Relaxed structures: amorphous Ga83Hf17 oxide

A learned potential made each cell by melting and quenching, and DFT then relaxed it at 0 K.

A cell of the glass, with its volume free (Ga32Hf6O60), relaxed in r2SCAN+rVV10:
98
Lattice="10.4915 0 0 0 10.4915 0 0 0 10.4915" pbc="T T T"
Ga 10.278 3.935 0.147
O 7.382 4.54 0.056
Ga 3.784 5.008 0.247
Hf 0.761 6.86 0.399
O 1.696 0.061 0.487
O 8.191 0.494 0.515
O 3.911 3.189 0.491
O 1.067 2.575 0.637
Ga 3.274 9.545 0.593
O 7.717 7.482 0.707
O 5.263 5.964 0.833
Ga 8.015 9.203 1.071
Hf 10.187 0.976 1.15
O 2.495 5.922 1.207
O 9.965 5.643 1.325
O 9.332 2.945 1.404
Ga 7.697 3.619 1.626
O 9.827 9.381 1.555
O 3.76 8.532 2.057
O 6.49 2.337 2.176
Ga 4.664 2.735 2.18
O 1.052 7.703 2.245
O 6.695 9.751 2.359
Ga 5.784 5.596 2.621
Ga 2.691 7.051 2.711
O 3.876 1.227 2.789
O 7.568 5.061 2.829
O 9.05 1.039 2.895
O 4.572 4.325 3.039
Ga 9.19 6.015 2.957
O 0.984 0.525 3.103
Ga 7.255 0.895 3.083
Ga 5.26 8.94 3.079
Hf 0.075 9.134 3.451
O 5.607 7.14 3.592
O 8.939 7.738 3.745
Ga 2.458 1.393 3.89
O 1.295 2.853 4.238
O 10.293 5.228 4.267
O 2.966 6.2 4.341
Ga 10.174 1.608 4.355
O 1.495 8.464 4.67
O 4.64 9.257 4.773
O 6.756 0.659 4.854
O 8.765 2.745 4.893
O 9.672 10.266 4.9
Hf 1.61 4.721 5.103
Hf 4.59 7.17 5.404
Ga 8.121 7.684 5.416
Ga 5.009 0.474 5.639
O 3.201 1.014 5.566
Ga 9.141 4.413 5.649
O 8.017 5.873 5.669
Ga 7.422 2.049 6.076
O 5.182 5.423 6.149
O 5.573 2.342 6.247
O 6.416 7.851 6.281
Ga 1.66 7.945 6.375
O 0.576 1.368 6.481
O 2.835 3.814 6.5
O 0.147 4.039 6.694
O 1.419 6.138 6.693
Ga 9.964 10.208 6.67
O 9.076 8.438 6.776
O 7.823 3.75 7.05
O 3.477 7.847 6.986
Ga 2.393 1.705 7.113
Ga 4.649 3.736 7.127
Ga 6.839 5.485 7.094
O 8.635 1.046 7.271
O 0.878 9.216 7.396
O 5.309 10.303 7.442
Ga 10.226 2.458 7.787
Ga 6.189 8.762 7.897
Ga 1.61 4.773 8.05
O 3.947 2.357 8.353
O 5.812 4.525 8.443
O 2.414 0.439 8.536
O 7.755 6.42 8.516
Ga 8.886 7.88 8.548
O 1.493 2.896 8.555
Ga 3.631 7.273 8.745
Ga 5.122 1.019 8.839
O 7.66 9.301 8.897
Ga 7.383 3.53 8.97
O 3.228 5.474 8.975
Ga 8.268 0.612 9.149
O 6.767 1.77 9.1
O 5.387 7.622 9.125
O 9.247 3.109 9.21
Ga 1.09 9.719 9.187
O 10.187 0.547 9.383
O 0.607 5.278 9.583
O 10.358 8.123 9.584
O 2.485 8.246 9.89
Hf 2.584 1.846 10.058
Ga 6.708 6.354 10.161
O 4.338 0.417 10.431

A cell of the glass, with its volume free (Ga32Hf6O60), relaxed in r2SCAN+rVV10:
98
Lattice="10.757 0 0 0 10.757 0 0 0 10.757" pbc="T T T"
O 2.536 0.489 0.095
O 10.414 1.011 0.1
O 0.002 6.043 0.104
O 4.819 6.189 0.245
Ga 6.288 7.493 0.313
Hf 10.434 8.031 0.491
O 8.971 9.468 0.568
Ga 3.306 2.121 0.686
O 6.113 3.633 0.749
Ga 2.576 9.477 0.685
O 10.581 3.463 1.007
O 7.687 0.886 1.113
Ga 9.513 5.085 1.225
Ga 4.909 4.835 1.488
O 4.779 1.372 1.599
O 3.326 3.964 1.603
O 1.437 8.222 1.713
Ga 6.466 2.096 1.784
O 9.286 6.934 1.876
O 6.537 7.856 2.02
Ga 9.027 10.661 1.965
O 2.172 1.837 2.267
Ga 0.366 2.296 2.294
O 8.426 4.199 2.379
O 3.237 9.922 2.463
O 10.118 0.935 3.03
Ga 3.844 0.768 3.116
O 5.697 5.287 3.104
Ga 8.012 7.751 3.093
Ga 2.686 3.542 3.32
Ga 2.312 8.603 3.329
O 8.955 9.445 3.4
O 6.716 2.442 3.571
O 0.812 3.576 3.659
Hf 7.553 4.326 4.053
Ga 4.596 6.284 4.152
O 3.735 2.319 4.252
O 3.07 5.164 4.28
O 5.199 0.299 4.382
O 8.078 6.278 4.429
O 3.682 7.878 4.394
O 0.981 9.166 4.463
O 6.887 8.474 4.653
Hf 10.105 10.49 4.862
Ga 5.424 2.184 5.075
Ga 0.171 3.058 5.304
O 9.155 3.752 5.357
O 0.276 1.285 5.537
O 6.073 3.869 5.536
Hf 6.474 10.16 5.551
O 5.338 6.499 5.901
Ga 7.213 7.086 5.876
O 8.392 0.085 5.978
Ga 2.424 5.274 5.999
Ga 1.33 8.575 6.193
O 1.23 3.977 6.538
O 2.208 7.014 6.52
Ga 4.058 7.953 6.489
O 10.494 9.289 6.634
O 6.256 1.336 6.698
O 2.811 9.512 6.731
O 5.435 9.245 6.919
Ga 5.563 4.804 7.031
O 3.751 2.04 7.127
Ga 8.877 4.26 7.098
O 3.717 4.652 7.183
O 7.433 5.486 7.188
O 7.982 7.993 7.313
Ga 3.003 0.378 7.533
Ga 7.92 1.171 7.615
O 8.977 2.66 8.008
O 9.878 5.559 7.992
Ga 9.33 9.1 7.996
Hf 2.511 3.306 8.242
O 1.515 1.199 8.293
O 4.492 7.392 8.278
Ga 5.217 1.845 8.536
O 5.963 3.705 8.521
Ga 8.379 6.635 8.587
O 8.841 10.67 8.743
O 4.351 0.121 8.792
Ga 4.958 9.156 8.915
O 0.678 3.522 9.2
Ga 0.492 5.405 9.247
O 2.313 5.509 9.191
O 6.853 1.262 9.304
O 9.638 7.849 9.321
O 3.723 2.749 9.736
Ga 3.539 6.746 9.727
Ga 1.016 0.295 9.835
O 7.151 6.259 9.915
Hf 9.853 2.667 9.975
Ga 6.834 4.383 9.988
O 6.485 9.048 9.982
O 1 9.241 10.147
O 8.632 4.201 10.345
Ga 7.629 10.528 10.265
O 3.741 8.503 10.402

A cell of the glass, with its volume free (Ga32Hf6O60), relaxed in r2SCAN+rVV10:
98
Lattice="10.4791 0 0 0 10.4791 0 0 0 10.4791" pbc="T T T"
Ga 4.187 2.547 0.049
Ga 5.582 7.644 0.033
O 9.988 8.626 0.036
O 7.307 8.422 0.113
O 9.257 5.654 0.278
O 4.333 6.092 0.294
O 1.994 8.527 0.445
O 8.131 2.421 0.469
Ga 1.74 3.994 0.492
O 1.599 5.817 0.917
Ga 8.18 6.962 0.969
O 5.452 3.613 1.06
Ga 2.685 10.202 1.116
O 2.787 2.685 1.218
Ga 2.955 7.091 1.186
O 4.388 8.647 1.206
Hf 10.015 1.816 1.271
O 6.478 6.602 1.533
O 8.824 10.45 1.504
O 0.969 0.349 1.61
O 0.18 3.677 1.671
Ga 7.083 3.026 1.852
Ga 0.036 5.587 1.963
Hf 0.051 8.999 2.1
O 3.904 0.444 2.311
Hf 5.208 5.285 2.325
O 9.51 7.195 2.292
O 6.418 1.517 2.727
O 3.609 6.461 2.801
Ga 4.875 9.398 2.785
O 7.249 4.497 2.916
O 1.768 8.516 2.962
Ga 4.601 1.928 3.226
O 9.144 1.842 3.276
O 6.603 9.055 3.348
Hf 7.864 0.2 3.458
O 4.471 3.709 3.628
O 0.945 5.86 3.634
O 9.496 9.462 3.805
O 5.715 5.977 4.302
Hf 2.468 7.254 4.382
O 4.297 8.557 4.359
Ga 7.699 5.19 4.633
O 4.735 0.806 4.713
O 1.19 2.835 4.676
Ga 6.202 7.754 4.719
Ga 9.789 2.618 4.797
O 8.028 7.108 4.908
O 9.36 4.402 4.956
Ga 1.086 4.711 5.041
Ga 9.449 8.205 5.205
O 2.92 5.474 5.257
O 7.446 0.371 5.429
O 0.742 7.776 5.494
O 2.095 0.149 5.649
O 6.382 3.198 5.556
Hf 4.687 4.494 5.575
Ga 3.838 9.91 5.692
Ga 2.224 2.002 5.995
Ga 5.893 1.445 6.07
O 3.794 2.892 6.253
O 9.702 1.896 6.512
O 6.84 5.341 6.491
O 3.054 8.292 6.464
Ga 1.086 9.291 6.541
O 6.006 7.941 6.596
O 9.63 9.496 6.581
O 1.044 4.424 6.867
Ga 8.546 0.491 7.012
O 4.768 0.24 7.156
Ga 7.33 3.733 7.286
O 7.149 1.846 7.498
Ga 4.399 7.564 7.545
Ga 7.273 6.84 7.553
O 1.608 1.972 7.73
O 3.988 5.708 7.655
Ga 0.049 3.049 7.887
O 8.978 6.98 8.044
O 8.962 4.025 8.164
Ga 2.21 5.017 8.207
O 1.277 9.551 8.354
O 1.115 6.552 8.62
O 8.122 0.288 8.901
O 6.26 3.706 8.877
Ga 9.813 5.58 8.973
O 6.149 6.528 9.007
Ga 4.568 10.427 8.951
Ga 1.409 0.768 9.053
O 4.566 8.604 9.082
O 0.807 4.153 9.338
Ga 5.008 5.034 9.262
Ga 7.107 1.975 9.405
O 3.439 3.918 9.403
Ga 0.926 8.119 9.458
O 10.46 1.57 9.804
O 3.038 0.57 9.92
O 5.464 1.235 9.967
Ga 8.527 9.703 10.258
